Relaxed structures: Cmcm YGe(010) on Fm-3m K2O(111)

2 cells of YGe(010) on 2 of K2O(111), with [100] along [10-1]; the film is strained by +4.7% and −1.7% in the plane and −0.3% along its normal. The learned potential PET-MAD placed the film on the substrate, for up to three pairs of terminations. DFT then relaxed up to 6 Å on each side of the interface, with the rest of the substrate held and the rest of the film rigid, and the same atoms of each slab alone.

The interface (12 Ge, 20 K, 10 O and 12 Y atoms), relaxed in r2SCAN+rVV10:
54
Lattice="4.477 0 0 0 7.7545 0 0 0 48" pbc="T T F"
K 2.24 1.284 7.28
K 0.002 5.161 7.28
O 0 2.579 8.327
O 2.239 6.456 8.327
K 2.242 3.873 9.234
K 0.003 7.75 9.234
K 4.475 2.581 11.059
K 2.236 6.459 11.059
O 2.241 3.875 11.973
O 0.003 7.752 11.973
K 2.239 1.292 12.869
K 0 5.17 12.869
K 0 0 14.697
K 2.239 3.877 14.697
O 2.239 1.292 15.611
O 0 5.17 15.611
K 0 2.585 16.524
K 2.239 6.462 16.524
K 2.239 1.292 18.352
K 0 5.17 18.352
O 4.396 2.607 19.298
O 2.296 6.45 19.25
K 0.127 0.009 20.141
K 2.144 3.897 20.065
K 2.476 6.667 22.065
K 3.742 2.219 22.451
O 0.264 7.676 22.809
K 0.457 5.39 24.41
K 1.231 1.479 24.669
O 3.476 3.143 25.057
Y 3.346 3.304 27.068
Y 3.322 7.203 27.485
Ge 1.092 5.271 27.881
Ge 1.091 1.37 27.956
Ge 1.083 3.327 29.693
Ge 1.086 7.191 29.732
Y 3.323 1.395 30.272
Y 3.322 5.241 30.269
Y 1.083 3.32 32.653
Y 1.083 7.197 32.653
Ge 3.322 1.381 33.217
Ge 3.322 5.258 33.217
Ge 3.323 3.321 35.024
Ge 3.323 7.198 35.024
Y 1.083 1.38 35.589
Y 1.083 5.258 35.589
Y 3.324 3.32 37.964
Y 3.324 7.197 37.964
Ge 1.083 1.382 38.551
Ge 1.083 5.259 38.551
Ge 1.085 3.322 40.391
Ge 1.085 7.199 40.391
Y 3.322 1.384 40.782
Y 3.322 5.261 40.782

The strained slab of Cmcm YGe(010) alone (12 Ge and 12 Y atoms), relaxed in r2SCAN+rVV10:
24
Lattice="4.477 0 0 0 7.7545 0 0 0 26.88" pbc="T T F"
Y 3.3 3.347 6.761
Y 3.3 7.224 6.761
Ge 1.062 1.408 7.146
Ge 1.062 5.285 7.146
Ge 1.062 3.347 9.017
Ge 1.062 7.224 9.017
Y 3.3 1.408 9.576
Y 3.3 5.285 9.576
Y 1.061 3.343 11.974
Y 1.061 7.22 11.974
Ge 3.3 1.404 12.538
Ge 3.3 5.281 12.538
Ge 3.301 3.344 14.345
Ge 3.301 7.221 14.345
Y 1.061 1.403 14.91
Y 1.061 5.28 14.91
Y 3.302 3.343 17.285
Y 3.302 7.22 17.285
Ge 1.061 1.405 17.872
Ge 1.061 5.282 17.872
Ge 1.063 3.345 19.712
Ge 1.063 7.222 19.712
Y 3.3 1.407 20.104
Y 3.3 5.284 20.104

The interface (12 Ge, 20 K, 10 O and 12 Y atoms), relaxed in r2SCAN+rVV10:
54
Lattice="4.477 0 0 0 7.7545 0 0 0 48" pbc="T T F"
K 2.24 1.284 7.034
K 0.002 5.161 7.034
O 0 2.579 8.081
O 2.239 6.456 8.081
K 2.242 3.873 8.988
K 0.003 7.75 8.988
K 4.475 2.581 10.813
K 2.236 6.459 10.813
O 2.241 3.875 11.727
O 0.003 7.752 11.727
K 2.239 1.292 12.623
K 0 5.17 12.623
K 0 0 14.451
K 2.239 3.877 14.451
O 2.239 1.292 15.364
O 0 5.17 15.364
K 0 2.585 16.278
K 2.239 6.462 16.278
K 2.239 1.292 18.106
K 0 5.17 18.106
O 0.005 2.59 18.981
O 2.238 6.467 18.98
K 4.475 0.009 19.921
K 2.248 3.885 19.922
K 0.034 2.612 21.79
K 2.231 6.488 21.785
O 0.025 0.02 22.559
O 2.241 3.898 22.564
K 2.348 1.342 23.717
K 4.401 5.222 23.715
Ge 3.43 1.865 27.074
Ge 3.418 5.743 27.079
Y 1.198 3.799 27.34
Y 1.173 7.676 27.347
Y 3.425 1.867 29.881
Y 3.424 5.744 29.883
Ge 1.186 3.806 30.486
Ge 1.186 7.684 30.487
Ge 1.186 1.868 32.262
Ge 1.186 5.745 32.262
Y 3.424 3.805 32.826
Y 3.424 7.682 32.826
Y 1.185 1.867 35.215
Y 1.185 5.744 35.215
Ge 3.425 3.806 35.779
Ge 3.425 7.683 35.779
Ge 3.427 1.869 37.553
Ge 3.427 5.746 37.553
Y 1.188 3.802 38.146
Y 1.188 7.679 38.146
Y 3.428 1.87 40.713
Y 3.428 5.748 40.713
Ge 1.191 3.811 40.975
Ge 1.191 7.688 40.975

The strained slab of Cmcm YGe(010) alone (12 Ge and 12 Y atoms), relaxed in r2SCAN+rVV10:
24
Lattice="4.477 0 0 0 7.7545 0 0 0 28" pbc="T T F"
Ge 3.426 1.87 7.06
Ge 3.426 5.747 7.059
Y 1.187 3.808 7.279
Y 1.187 7.685 7.279
Y 3.425 1.868 9.862
Y 3.425 5.745 9.861
Ge 1.186 3.808 10.471
Ge 1.186 7.684 10.471
Ge 1.185 1.869 12.242
Ge 1.185 5.747 12.242
Y 3.423 3.806 12.807
Y 3.423 7.684 12.807
Y 1.185 1.868 15.196
Y 1.185 5.746 15.196
Ge 3.424 3.807 15.76
Ge 3.424 7.684 15.76
Ge 3.426 1.87 17.534
Ge 3.426 5.747 17.534
Y 1.187 3.804 18.127
Y 1.187 7.681 18.127
Y 3.427 1.872 20.694
Y 3.427 5.749 20.694
Ge 1.19 3.812 20.956
Ge 1.19 7.689 20.956
